Relaxed structures from a DFT study of Al substituting for Ir at the metastable form of the coincidence interface of IrAl(110) with O-terminated α-quartz SiO2(0001)

They can include metastable forms and reference structures, such as a clean host or a free molecule. Learned potentials proposed many of the starting structures, and made any amorphous part.

A slab (Al64Ir62O72Si30), relaxed in r2SCAN with the first 38 atoms held:
228
Lattice="0 8.4671 0 -14.9678 0 0 0 0 36.99" pbc="T T F"
Si -12.256 1.557 15.006
Si -9.775 5.786 15.06
Si -14.774 5.717 15.226
Si -7.332 1.705 15.258
Si -2.222 1.683 15.301
Si -4.748 5.97 15.283
O -13.635 0.93 15.491
O -1.036 4.882 15.821
O -11.019 5.281 15.92
O -5.954 1.797 16.132
O -8.52 5.962 16.1
O -3.39 6.124 16.163
O -8.517 1.455 16.341
O -11.308 1.643 16.339
O -3.344 1.231 16.429
O -0.981 1.627 16.401
O -5.862 5.511 16.428
O -13.757 5.891 16.5
Al -14.227 0.885 17.113
Al -2.142 5.131 17.144
Al -4.931 0.855 17.307
Al -7.631 5.021 17.32
Al -10.831 0.613 17.726
Al -10.921 5.033 17.654
Al -1.972 0.691 17.846
Al -7.91 0.736 17.88
Al -13.835 4.81 17.919
Ir -12.252 2.88 18.032
Al -4.904 4.964 17.968
Ir -9.26 7.102 18.038
Ir -6.34 2.924 18.108
Ir -0.523 2.973 18.095
Ir -9.247 3.054 18.079
Ir -3.344 3.057 18.126
Ir -12.515 7.248 18.087
Ir -3.443 7.165 18.106
Ir -0.326 7.245 18.101
Ir -6.288 7.28 18.102
O -8.825 2.951 6.512
O -11.393 7.229 6.54
O -6.108 7.23 6.507
O -13.981 2.893 6.644
O -3.602 3.051 6.628
O -1.385 7.302 6.619
O -4.643 2.228 7.547
O -7.115 6.482 7.525
O -12.214 6.388 7.648
O -2.3 6.43 7.623
O -9.701 2.216 7.653
O -14.851 2.11 7.754
Si -8.729 3.463 8.043
Si -11.306 7.661 8.096
Si -6.169 7.695 8.053
Si -13.902 3.359 8.191
Si -3.753 3.426 8.193
Si -1.388 7.648 8.198
O -6.807 0.615 8.502
O -9.347 4.849 8.516
O -12.015 0.506 8.653
O -14.562 4.718 8.696
O -4.458 4.767 8.687
O -2.092 0.484 8.784
O -7.457 3.129 8.98
O -9.995 7.359 8.992
O -12.626 3.03 9.119
O -5.003 7.325 9.106
O -0.151 7.266 9.158
O -2.622 3.029 9.274
Si -6.963 1.738 9.642
Si -9.467 5.979 9.656
Si -12.073 1.657 9.777
Si -14.564 5.89 9.802
Si -4.51 5.942 9.784
Si -2.114 1.63 9.912
O -10.605 1.929 10.393
O -5.557 2.005 10.405
O -13.079 6.161 10.368
O -8.035 6.237 10.368
O -3.053 6.184 10.442
O -0.651 1.86 10.55
O -8.054 1.227 10.714
O -10.539 5.472 10.755
O -13.094 1.181 10.945
O -0.587 5.445 11.014
O -5.549 5.53 10.955
O -3.147 1.18 11.083
Si -9.486 1.391 11.431
Si -11.978 5.676 11.453
Si -7.044 5.704 11.534
Si -4.632 1.498 11.633
Si -2.056 5.717 11.628
Si -14.517 1.444 11.662
O -9.902 8.416 12.017
O -12.433 4.27 12.089
O -7.54 4.274 12.092
O -5.275 0.184 12.309
O -2.621 4.381 12.342
O -0.016 0.107 12.436
O -9.353 2.454 12.639
O -11.879 6.8 12.606
O -14.397 2.651 12.726
O -1.999 6.882 12.742
O -4.548 2.643 12.772
O -7.026 6.759 12.765
Si -10.858 7.892 13.215
Si -13.34 3.73 13.311
Si -8.477 3.651 13.255
Si -6.182 7.949 13.446
Si -3.588 3.737 13.458
Si -1.029 7.92 13.507
O -11.647 0.684 13.802
O -9.444 4.783 13.837
O -14.136 4.961 13.961
O -7.19 0.519 14.159
O -1.987 0.582 14.168
O -4.541 4.838 14.159
O -12.412 3.056 14.43
O -9.993 7.246 14.4
O -7.553 3.095 14.465
O -2.668 3.043 14.601
O -5.19 7.351 14.59
O -0.245 7.177 14.694
Ir -9.372 0.668 20.05
Al -13.834 2.767 19.973
Al -10.834 2.794 20.021
Ir -12.357 4.905 20.047
Al -10.861 7.019 19.959
Al -1.87 7.022 20.026
Ir -12.335 0.676 20.074
Ir -6.381 0.692 20.11
Ir -3.386 0.684 20.081
Ir -0.397 0.716 20.09
Al -7.86 2.806 20.063
Al -4.871 2.783 20.081
Al -1.898 2.816 20.113
Ir -9.376 4.922 20.078
Ir -6.383 4.92 20.093
Ir -3.372 4.939 20.132
Ir -0.375 4.911 20.075
Al -13.869 7.044 20.097
Al -7.861 7.013 20.056
Al -4.879 7.046 20.11
Al -13.839 0.691 22.128
Al -10.874 0.679 22.131
Al -7.877 0.68 22.145
Al -1.89 0.689 22.133
Al -13.86 4.912 22.116
Al -10.848 4.916 22.125
Al -7.89 4.918 22.149
Al -4.878 0.685 22.161
Ir -12.356 2.802 22.166
Ir -9.367 2.78 22.183
Ir -6.379 2.798 22.209
Ir -3.388 2.8 22.206
Ir -0.373 2.792 22.194
Al -4.886 4.92 22.151
Al -1.866 4.922 22.156
Ir -12.348 7.014 22.17
Ir -9.378 7.036 22.185
Ir -6.385 7.024 22.205
Ir -3.372 7.033 22.208
Ir -0.39 7.043 22.183
Ir -12.352 4.902 24.25
Ir -12.353 0.675 24.262
Ir -9.372 0.674 24.292
Ir -6.382 0.672 24.283
Ir -3.379 0.673 24.278
Ir -0.378 0.671 24.266
Al -13.857 2.792 24.297
Al -10.868 2.789 24.281
Al -7.87 2.791 24.3
Al -4.868 2.793 24.316
Al -1.874 2.792 24.288
Ir -9.369 4.902 24.285
Ir -6.383 4.904 24.292
Ir -3.379 4.907 24.271
Ir -0.376 4.913 24.263
Al -13.848 7.028 24.264
Al -10.868 7.029 24.297
Al -7.891 7.027 24.298
Al -4.878 7.026 24.289
Al -1.869 7.029 24.31
Al -13.861 0.692 26.393
Al -10.864 0.673 26.445
Al -7.858 0.676 26.433
Al -4.912 0.682 26.398
Al -1.849 0.669 26.376
Ir -12.343 2.775 26.358
Ir -9.36 2.792 26.384
Ir -6.372 2.798 26.395
Ir -3.357 2.784 26.395
Ir -0.406 2.808 26.384
Al -13.819 4.896 26.367
Al -10.882 4.913 26.395
Al -7.88 4.912 26.447
Al -4.867 4.908 26.393
Al -1.9 4.924 26.375
Ir -12.375 7.038 26.357
Ir -9.376 7.026 26.399
Ir -6.386 7.022 26.375
Ir -3.397 7.04 26.354
Ir -0.336 7.017 26.378
Ir -3.397 0.603 28.397
Ir -0.412 0.667 28.443
Ir -12.405 4.813 28.438
Ir -0.365 4.924 28.382
Ir -3.353 5.029 28.435
Ir -9.371 0.675 28.517
Ir -6.295 0.691 28.542
Ir -12.359 0.79 28.494
Ir -9.384 4.932 28.501
Ir -6.377 4.906 28.495
Al -1.808 7.04 28.549
Al -7.851 2.725 28.572
Al -13.942 2.771 28.606
Al -10.852 2.865 28.584
Al -4.763 2.875 28.583
Al -11.027 6.958 28.574
Al -4.904 6.978 28.571
Al -7.855 7.105 28.568
Ir -13.816 7.103 28.815
Ir -1.923 2.793 28.854
Al -10.879 0.686 30.385
Al -2.011 0.989 30.436
Al -1.851 4.616 30.379
Al -7.881 4.904 30.354
Al -13.863 5.352 30.407
Al -4.783 0.646 30.502

A slab (Al64Ir62O72Si30), relaxed in r2SCAN with the first 38 atoms held:
228
Lattice="0 8.4671 0 -14.9678 0 0 0 0 36.99" pbc="T T F"
Si -12.256 1.557 15.006
Si -9.775 5.786 15.06
Si -14.774 5.717 15.226
Si -7.332 1.705 15.258
Si -2.222 1.683 15.301
Si -4.748 5.97 15.283
O -13.635 0.93 15.491
O -1.036 4.882 15.821
O -11.019 5.281 15.92
O -5.954 1.797 16.132
O -8.52 5.962 16.1
O -3.39 6.124 16.163
O -8.517 1.455 16.341
O -11.308 1.643 16.339
O -3.344 1.231 16.429
O -0.981 1.627 16.401
O -5.862 5.511 16.428
O -13.757 5.891 16.5
Al -14.227 0.885 17.113
Al -2.142 5.131 17.144
Al -4.931 0.855 17.307
Al -7.631 5.021 17.32
Al -10.831 0.613 17.726
Al -10.921 5.033 17.654
Al -1.972 0.691 17.846
Al -7.91 0.736 17.88
Al -13.835 4.81 17.919
Ir -12.252 2.88 18.032
Al -4.904 4.964 17.968
Ir -9.26 7.102 18.038
Ir -6.34 2.924 18.108
Ir -0.523 2.973 18.095
Ir -9.247 3.054 18.079
Ir -3.344 3.057 18.126
Ir -12.515 7.248 18.087
Ir -3.443 7.165 18.106
Ir -0.326 7.245 18.101
Ir -6.288 7.28 18.102
O -10.684 8.417 6.303
O -9.202 8.41 6.346
O -1.436 7.29 6.435
O -14.045 2.843 6.563
O -7.777 3.664 6.592
O -2.881 7.366 6.607
O -5.962 6.864 6.743
O -4.595 3.867 7.255
Al -6.284 4.083 7.392
O -14.784 1.86 7.611
Si -10.068 0.24 7.82
O -6.735 5.932 7.765
Si -8.659 3.249 7.881
O -9.424 1.849 8.025
Si -1.892 7.054 8.031
Si -13.923 3.122 8.156
O -2.533 5.467 8.251
Si -6.106 7.428 8.276
Si -3.439 4.116 8.39
O -6.799 0.363 8.557
O -9.327 4.569 8.566
O -9.481 7.343 8.636
O -2.329 0.019 8.81
O -11.42 0.444 8.772
O -2.657 2.735 8.806
O -7.171 3.023 8.805
O -14.63 4.377 8.818
O -12.546 2.859 8.943
O -0.461 6.853 8.862
O -4.963 7.15 9.325
Si -9.425 5.957 9.455
Si -2.206 1.389 9.649
Si -6.952 1.612 9.638
O -4.416 4.486 9.668
Si -14.721 5.715 9.72
Si -11.98 1.571 9.757
O -13.248 6.145 10.24
O -0.731 1.663 10.322
Si -4.48 5.946 10.32
O -8.004 6.095 10.311
O -5.601 1.848 10.431
O -10.653 5.711 10.479
O -8.19 1.313 10.59
O -13.176 1.03 10.719
O -10.75 2.098 10.683
O -3.072 6.442 10.871
O -3.172 1.21 10.975
O -0.64 5.358 11.044
Si -12.063 5.781 11.278
O -5.594 5.782 11.447
Si -14.569 1.395 11.463
Si -9.536 1.435 11.493
Si -4.61 1.427 11.635
Si -7.184 5.76 11.669
Si -1.995 5.7 11.817
O -12.413 4.388 12.034
O -9.883 8.416 11.997
O -7.583 4.282 12.155
O -5.279 0.111 12.313
O -0.037 0.14 12.407
O -14.359 2.686 12.439
O -2.656 4.335 12.369
O -11.938 6.893 12.452
O -9.242 2.36 12.772
O -4.555 2.569 12.787
O -7.325 6.879 12.835
O -1.815 6.727 13.03
Si -13.357 3.741 13.185
Si -10.886 7.885 13.16
Si -8.465 3.633 13.338
Si -6.253 7.939 13.437
Si -3.626 3.694 13.474
Si -0.915 7.94 13.577
O -11.632 0.668 13.817
O -9.476 4.74 13.87
O -14.193 4.907 13.945
O -7.186 0.576 14.133
O -1.943 0.573 14.191
O -4.562 4.799 14.192
O -12.468 3.013 14.322
O -10.037 7.2 14.339
O -2.686 3.035 14.618
O -7.516 3.148 14.552
O -5.262 7.305 14.561
O -0.083 7.245 14.766
Ir -9.375 0.672 20.044
Al -13.835 2.771 19.975
Al -10.837 2.798 20.021
Ir -12.359 4.908 20.047
Al -10.864 7.022 19.957
Al -1.868 7.025 20.029
Ir -12.338 0.679 20.076
Ir -6.379 0.695 20.105
Ir -3.384 0.686 20.083
Ir -0.397 0.719 20.093
Al -7.86 2.809 20.061
Al -4.868 2.786 20.08
Al -1.896 2.819 20.114
Ir -9.378 4.923 20.074
Ir -6.381 4.921 20.091
Ir -3.369 4.942 20.133
Ir -0.375 4.913 20.08
Al -13.871 7.047 20.098
Al -7.861 7.016 20.054
Al -4.877 7.049 20.109
Al -13.841 0.696 22.133
Al -10.876 0.685 22.128
Al -7.877 0.685 22.136
Al -1.889 0.694 22.139
Al -13.859 4.917 22.124
Al -10.852 4.922 22.122
Al -7.891 4.924 22.143
Al -4.877 0.69 22.16
Ir -12.358 2.808 22.169
Ir -9.37 2.787 22.174
Ir -6.377 2.804 22.201
Ir -3.387 2.805 22.209
Ir -0.374 2.797 22.2
Al -4.883 4.926 22.15
Al -1.868 4.927 22.165
Ir -12.349 7.019 22.172
Ir -9.38 7.042 22.174
Ir -6.383 7.029 22.195
Ir -3.371 7.037 22.212
Ir -0.391 7.047 22.189
Ir -12.354 0.682 24.264
Ir -9.372 0.681 24.267
Ir -6.383 0.678 24.262
Ir -3.38 0.68 24.282
Ir -0.379 0.678 24.274
Al -13.855 2.8 24.304
Al -10.866 2.795 24.283
Al -7.871 2.795 24.287
Al -4.874 2.798 24.319
Al -1.877 2.799 24.297
Ir -12.347 4.91 24.259
Ir -9.37 4.91 24.273
Ir -6.384 4.914 24.281
Ir -3.387 4.912 24.283
Ir -0.377 4.919 24.273
Al -13.847 7.034 24.27
Al -10.865 7.037 24.297
Al -7.891 7.036 24.284
Al -4.881 7.034 24.293
Al -1.873 7.035 24.32
Al -13.856 0.7 26.395
Al -10.854 0.684 26.443
Al -7.86 0.685 26.429
Al -4.922 0.69 26.4
Al -1.856 0.677 26.385
Ir -12.339 2.785 26.361
Ir -9.353 2.77 26.362
Ir -6.383 2.777 26.372
Ir -3.364 2.792 26.402
Ir -0.406 2.817 26.395
Al -13.813 4.906 26.375
Al -10.842 4.922 26.412
Al -7.88 4.918 26.405
Al -4.908 4.917 26.409
Al -1.904 4.932 26.385
Ir -12.37 7.049 26.361
Ir -3.403 7.049 26.364
Ir -0.337 7.024 26.388
Ir -9.367 7.064 26.375
Ir -6.396 7.06 26.357
Ir -3.416 0.615 28.407
Ir -0.409 0.673 28.446
Ir -12.383 4.827 28.434
Ir -9.327 4.93 28.412
Ir -6.428 4.926 28.406
Ir -0.362 4.933 28.397
Ir -3.373 5.032 28.431
Ir -9.342 0.679 28.522
Ir -6.335 0.708 28.548
Ir -12.345 0.794 28.49
Al -13.924 2.778 28.604
Al -10.811 2.884 28.574
Al -4.824 2.901 28.561
Al -10.963 6.952 28.552
Al -4.952 6.973 28.568
Al -1.819 7.048 28.55
Al -7.862 2.811 28.688
Al -7.861 7.043 28.686
Ir -1.931 2.807 28.838
Ir -13.801 7.107 28.805
Al -10.866 0.689 30.371
Al -1.991 1.006 30.421
Al -1.878 4.625 30.368
Al -13.831 5.357 30.4
Al -4.814 0.661 30.479

A slab (Al63Ir63O72Si30), relaxed in r2SCAN with the first 38 atoms held:
228
Lattice="0 8.4671 0 -14.9678 0 0 0 0 36.99" pbc="T T F"
Si -12.256 1.557 15.006
Si -9.775 5.786 15.06
Si -14.774 5.717 15.226
Si -7.332 1.705 15.258
Si -2.222 1.683 15.301
Si -4.748 5.97 15.283
O -13.635 0.93 15.491
O -1.036 4.882 15.821
O -11.019 5.281 15.92
O -5.954 1.797 16.132
O -8.52 5.962 16.1
O -3.39 6.124 16.163
O -8.517 1.455 16.341
O -11.308 1.643 16.339
O -3.344 1.231 16.429
O -0.981 1.627 16.401
O -5.862 5.511 16.428
O -13.757 5.891 16.5
Al -14.227 0.885 17.113
Al -2.142 5.131 17.144
Al -4.931 0.855 17.307
Al -7.631 5.021 17.32
Al -10.831 0.613 17.726
Al -10.921 5.033 17.654
Al -1.972 0.691 17.846
Al -7.91 0.736 17.88
Al -13.835 4.81 17.919
Ir -12.252 2.88 18.032
Al -4.904 4.964 17.968
Ir -9.26 7.102 18.038
Ir -6.34 2.924 18.108
Ir -0.523 2.973 18.095
Ir -9.247 3.054 18.079
Ir -3.344 3.057 18.126
Ir -12.515 7.248 18.087
Ir -3.443 7.165 18.106
Ir -0.326 7.245 18.101
Ir -6.288 7.28 18.102
O -9.272 0.016 6.419
O -8.54 3.435 6.41
O -10.651 8.426 6.387
O -5.976 7.456 6.467
O -2.319 7.641 6.461
O -0.943 7.661 6.528
O -13.725 2.977 6.645
O -2.976 3.935 6.579
O -7.165 6.756 7.196
O -14.709 2.146 7.553
Si -10.191 0.322 7.997
Si -8.818 3.296 7.958
Si -2.889 4.342 8.097
Si -1.564 7.366 8.106
Si -6.191 7.753 8.058
O -9.597 1.84 8.222
Si -13.822 3.336 8.234
O -2.131 5.825 8.277
O -6.757 0.675 8.559
O -9.541 4.664 8.553
O -14.485 4.688 8.72
O -9.635 7.421 8.734
O -2.192 0.285 8.756
O -11.643 0.49 8.782
O -4.297 4.658 8.897
O -2.298 3.053 8.984
O -7.511 3.158 8.963
O -0.194 7.229 9.028
O -5.136 7.194 9.116
O -12.622 2.952 9.217
Si -9.5 5.988 9.486
Si -2.104 1.611 9.696
Si -7.021 1.82 9.681
Si -14.657 5.91 9.78
Si -12.018 1.593 9.883
Si -4.57 5.878 9.887
O -8.084 6.123 10.303
O -0.654 1.721 10.443
O -5.668 2.093 10.508
O -13.236 6.221 10.457
O -10.658 5.75 10.599
O -8.122 1.248 10.724
O -10.719 2.031 10.741
O -3.249 6.341 10.704
O -13.131 1.014 10.907
O -3.196 1.353 10.897
O -0.728 5.449 10.947
O -5.636 5.436 11.006
Si -12.033 5.774 11.417
Si -7.132 5.68 11.516
Si -14.539 1.397 11.586
Si -9.488 1.395 11.552
Si -4.631 1.535 11.593
Si -2.126 5.742 11.681
O -12.379 4.341 12.095
O -7.598 4.268 12.147
O -9.863 8.378 12.062
O -5.217 0.175 12.28
O -2.641 4.366 12.364
O -0.032 0.129 12.485
O -14.36 2.674 12.582
O -11.907 6.824 12.647
O -7.075 6.804 12.707
O -9.261 2.345 12.84
O -4.518 2.579 12.838
O -1.952 6.816 12.874
Si -13.334 3.741 13.248
Si -10.855 7.884 13.23
Si -8.464 3.637 13.333
Si -6.173 7.956 13.384
Si -3.59 3.715 13.475
Si -1.008 7.916 13.551
O -11.619 0.688 13.829
O -9.47 4.76 13.869
O -14.161 4.939 13.961
O -7.148 0.547 14.143
O -1.998 0.563 14.201
O -4.544 4.803 14.204
O -12.455 3.043 14.41
O -10 7.25 14.438
O -2.651 3.058 14.639
O -7.523 3.155 14.571
O -5.217 7.326 14.566
O -0.214 7.207 14.763
Ir -9.371 0.672 20.048
Al -13.83 2.774 19.975
Al -10.832 2.801 20.02
Ir -12.353 4.912 20.046
Al -10.86 7.025 19.959
Al -1.865 7.028 20.027
Ir -12.332 0.682 20.076
Ir -6.377 0.696 20.105
Ir -3.383 0.685 20.082
Ir -0.392 0.722 20.087
Al -7.859 2.811 20.062
Al -4.867 2.788 20.079
Al -1.895 2.821 20.111
Ir -9.374 4.925 20.077
Ir -6.381 4.921 20.094
Ir -3.367 4.944 20.13
Ir -0.37 4.914 20.077
Al -7.859 7.018 20.054
Al -4.877 7.05 20.108
Al -13.866 7.051 20.096
Al -13.831 0.699 22.13
Al -10.867 0.688 22.132
Al -7.872 0.686 22.141
Al -1.882 0.695 22.131
Al -13.849 4.921 22.12
Al -10.843 4.924 22.128
Al -4.875 0.69 22.159
Ir -12.349 2.811 22.166
Ir -9.362 2.789 22.182
Ir -6.374 2.804 22.203
Ir -3.382 2.806 22.203
Ir -0.367 2.8 22.192
Al -7.887 4.925 22.152
Al -4.882 4.926 22.151
Al -1.864 4.929 22.157
Ir -12.34 7.024 22.172
Ir -9.373 7.043 22.18
Ir -6.38 7.031 22.199
Ir -3.367 7.037 22.208
Ir -0.382 7.05 22.183
Ir -12.342 0.689 24.264
Ir -9.363 0.679 24.28
Ir -6.375 0.678 24.268
Ir -3.37 0.68 24.272
Ir -0.368 0.68 24.265
Al -13.85 2.803 24.291
Al -10.852 2.801 24.286
Al -7.868 2.799 24.297
Al -4.863 2.799 24.309
Al -1.866 2.801 24.287
Ir -12.337 4.914 24.257
Ir -9.361 4.919 24.287
Ir -6.378 4.911 24.29
Ir -3.377 4.912 24.274
Ir -0.371 4.923 24.259
Al -13.83 7.039 24.27
Al -10.856 7.04 24.31
Al -7.884 7.035 24.296
Al -4.875 7.031 24.29
Al -1.863 7.037 24.308
Ir -12.336 2.798 26.349
Al -13.818 4.914 26.346
Al -13.843 0.704 26.386
Al -7.853 0.681 26.444
Al -4.898 0.682 26.387
Al -1.842 0.677 26.368
Ir -9.344 2.783 26.373
Ir -6.364 2.774 26.37
Ir -3.351 2.79 26.39
Ir -0.398 2.819 26.385
Al -10.829 4.935 26.436
Al -4.89 4.915 26.403
Al -1.893 4.932 26.37
Ir -3.387 7.046 26.354
Ir -0.329 7.029 26.377
Ir -12.36 7.055 26.366
Ir -9.352 7.054 26.399
Ir -6.379 7.05 26.359
Al -10.838 0.683 26.459
Al -7.883 4.92 26.457
Ir -3.38 0.607 28.395
Ir -0.407 0.693 28.429
Ir -12.432 4.896 28.399
Ir -6.369 4.919 28.416
Ir -0.363 4.929 28.38
Ir -3.346 5.03 28.425
Ir -9.31 0.651 28.52
Ir -6.272 0.656 28.527
Ir -12.344 0.758 28.479
Al -10.971 2.919 28.546
Ir -9.366 4.958 28.493
Al -1.795 7.046 28.543
Al -13.901 2.78 28.596
Al -7.693 2.757 28.625
Al -4.766 2.882 28.564
Al -10.937 7.007 28.603
Al -4.906 6.963 28.569
Al -7.86 7.024 28.661
Ir -1.924 2.808 28.846
Ir -13.841 7.126 28.826
Ir -9.379 2.884 30.287
Al -10.892 1.029 30.412
Al -1.978 0.998 30.424
Al -1.851 4.633 30.372
Al -13.862 5.36 30.405
Al -4.772 0.641 30.477

A slab (Al64Ir62O72Si30), relaxed in r2SCAN with the first 38 atoms held:
228
Lattice="0 8.4671 0 -14.9678 0 0 0 0 36.99" pbc="T T F"
Si -12.256 1.557 15.006
Si -9.775 5.786 15.06
Si -14.774 5.717 15.226
Si -7.332 1.705 15.258
Si -2.222 1.683 15.301
Si -4.748 5.97 15.283
O -13.635 0.93 15.491
O -1.036 4.882 15.821
O -11.019 5.281 15.92
O -5.954 1.797 16.132
O -8.52 5.962 16.1
O -3.39 6.124 16.163
O -8.517 1.455 16.341
O -11.308 1.643 16.339
O -3.344 1.231 16.429
O -0.981 1.627 16.401
O -5.862 5.511 16.428
O -13.757 5.891 16.5
Al -14.227 0.885 17.113
Al -2.142 5.131 17.144
Al -4.931 0.855 17.307
Al -7.631 5.021 17.32
Al -10.831 0.613 17.726
Al -10.921 5.033 17.654
Al -1.972 0.691 17.846
Al -7.91 0.736 17.88
Al -13.835 4.81 17.919
Ir -12.252 2.88 18.032
Al -4.904 4.964 17.968
Ir -9.26 7.102 18.038
Ir -6.34 2.924 18.108
Ir -0.523 2.973 18.095
Ir -9.247 3.054 18.079
Ir -3.344 3.057 18.126
Ir -12.515 7.248 18.087
Ir -3.443 7.165 18.106
Ir -0.326 7.245 18.101
Ir -6.288 7.28 18.102
O -8.824 2.953 6.508
O -11.392 7.236 6.535
O -6.116 7.229 6.506
O -13.979 2.894 6.64
O -3.609 3.048 6.627
O -1.39 7.299 6.617
O -7.118 6.48 7.527
O -9.7 2.215 7.647
O -4.646 2.225 7.551
O -12.214 6.393 7.64
O -2.301 6.428 7.625
O -14.849 2.112 7.752
Si -8.729 3.462 8.04
Si -11.304 7.664 8.092
Si -6.172 7.694 8.052
Si -13.899 3.361 8.187
Si -3.755 3.425 8.191
Si -1.388 7.648 8.195
O -6.812 0.612 8.502
O -9.35 4.845 8.517
O -12.011 0.507 8.652
O -14.557 4.721 8.691
O -4.459 4.767 8.685
O -2.09 0.487 8.779
O -7.457 3.127 8.976
O -9.993 7.358 8.986
O -12.623 3.032 9.114
O -5.004 7.324 9.103
O -0.149 7.268 9.154
O -2.621 3.03 9.271
Si -6.963 1.737 9.641
Si -9.467 5.979 9.654
Si -12.07 1.659 9.775
Si -14.563 5.892 9.799
Si -4.51 5.942 9.781
Si -2.112 1.63 9.909
O -10.602 1.932 10.39
O -5.556 2.005 10.401
O -13.078 6.164 10.365
O -8.034 6.237 10.364
O -3.054 6.184 10.44
O -0.65 1.86 10.547
O -8.052 1.23 10.717
O -10.538 5.476 10.756
O -13.092 1.185 10.943
O -0.587 5.445 11.009
O -5.549 5.531 10.954
O -3.146 1.18 11.079
Si -9.485 1.393 11.431
Si -11.978 5.678 11.452
Si -7.044 5.705 11.532
Si -4.63 1.498 11.63
Si -2.054 5.718 11.625
Si -14.515 1.446 11.659
O -9.904 8.417 12.015
O -12.435 4.271 12.087
O -7.542 4.275 12.09
O -5.275 0.185 12.308
O -2.619 4.383 12.341
O -0.014 0.108 12.434
O -9.354 2.454 12.64
O -11.88 6.801 12.606
O -14.397 2.652 12.725
O -1.996 6.883 12.739
O -4.545 2.644 12.769
O -7.025 6.76 12.763
Si -10.858 7.892 13.214
Si -13.34 3.731 13.31
Si -8.477 3.651 13.254
Si -6.181 7.95 13.444
Si -3.587 3.738 13.456
Si -1.027 7.921 13.505
O -11.646 0.685 13.802
O -9.443 4.784 13.837
O -14.136 4.962 13.961
O -7.188 0.52 14.158
O -1.984 0.584 14.167
O -4.539 4.84 14.157
O -12.413 3.055 14.429
O -9.993 7.245 14.399
O -7.553 3.095 14.465
O -2.67 3.043 14.601
O -5.19 7.351 14.59
O -0.246 7.177 14.693
Ir -9.376 0.669 20.046
Al -13.837 2.766 19.977
Al -10.839 2.794 20.02
Ir -12.361 4.907 20.047
Al -10.864 7.021 19.959
Al -1.871 7.025 20.029
Ir -12.342 0.676 20.081
Ir -6.375 0.692 20.109
Ir -3.383 0.684 20.087
Ir -0.4 0.716 20.092
Al -7.858 2.805 20.063
Al -4.868 2.782 20.084
Al -1.898 2.814 20.117
Ir -9.377 4.922 20.073
Ir -6.382 4.919 20.09
Ir -3.371 4.939 20.132
Ir -0.378 4.911 20.073
Al -13.872 7.046 20.099
Al -7.861 7.016 20.055
Al -4.876 7.048 20.11
Al -13.852 0.691 22.149
Al -10.887 0.681 22.133
Al -7.872 0.683 22.136
Al -13.868 4.911 22.119
Al -10.854 4.918 22.118
Al -7.888 4.92 22.139
Al -4.866 0.687 22.173
Al -1.886 0.689 22.155
Ir -12.36 2.804 22.169
Ir -9.371 2.781 22.17
Ir -6.371 2.798 22.205
Ir -3.387 2.798 22.216
Ir -0.378 2.785 22.195
Al -4.883 4.919 22.151
Al -1.867 4.919 22.159
Ir -12.356 7.015 22.175
Ir -9.381 7.041 22.174
Ir -6.379 7.028 22.198
Ir -3.372 7.032 22.212
Ir -0.394 7.046 22.182
Ir -0.383 4.907 24.246
Ir -12.366 0.682 24.279
Ir -9.376 0.676 24.259
Ir -6.373 0.672 24.27
Ir -3.37 0.674 24.306
Ir -0.388 0.668 24.302
Al -13.858 2.785 24.292
Al -10.857 2.79 24.283
Al -7.872 2.797 24.274
Al -4.87 2.787 24.349
Al -1.88 2.783 24.305
Ir -12.357 4.903 24.256
Ir -9.372 4.913 24.253
Ir -6.377 4.91 24.273
Ir -3.38 4.902 24.279
Al -13.861 7.036 24.272
Al -10.882 7.037 24.293
Al -7.88 7.03 24.286
Al -4.87 7.031 24.303
Al -1.877 7.034 24.305
Al -10.858 0.683 26.429
Al -7.879 0.666 26.36
Al -4.899 0.677 26.433
Ir -12.343 2.777 26.368
Ir -9.341 2.796 26.364
Ir -6.415 2.783 26.385
Ir -3.373 2.772 26.426
Ir -0.395 2.815 26.352
Al -13.823 4.911 26.377
Al -10.87 4.921 26.362
Al -7.877 4.925 26.386
Al -4.875 4.907 26.384
Al -1.934 4.906 26.398
Ir -9.389 7.043 26.353
Ir -6.368 7.034 26.361
Ir -3.362 7.048 26.368
Ir -0.376 6.987 26.353
Ir -12.391 7.058 26.376
Al -13.919 0.665 26.519
Al -1.821 0.703 26.574
Ir -0.419 4.845 28.391
Ir -12.343 4.906 28.429
Ir -9.365 5.011 28.401
Ir -6.402 4.981 28.408
Ir -9.324 0.616 28.463
Ir -6.438 0.624 28.469
Ir -3.488 0.629 28.528
Ir -12.312 0.779 28.548
Al -13.781 2.868 28.518
Al -4.956 2.876 28.539
Ir -3.405 4.978 28.46
Al -10.747 2.887 28.56
Al -10.938 7.011 28.551
Al -7.87 7.045 28.615
Al -4.881 6.985 28.596
Al -1.773 7.101 28.567
Ir -14.091 7.201 28.721
Ir -7.9 2.788 28.838
Ir -1.316 2.264 28.872
Al -14.714 0.718 29.67
Al -1.938 4.213 30.219
Al -13.859 5.427 30.286
Al -10.742 0.69 30.392
Al -7.885 4.597 30.358
Al -5.183 0.782 30.473
Al -2.854 1.736 30.683
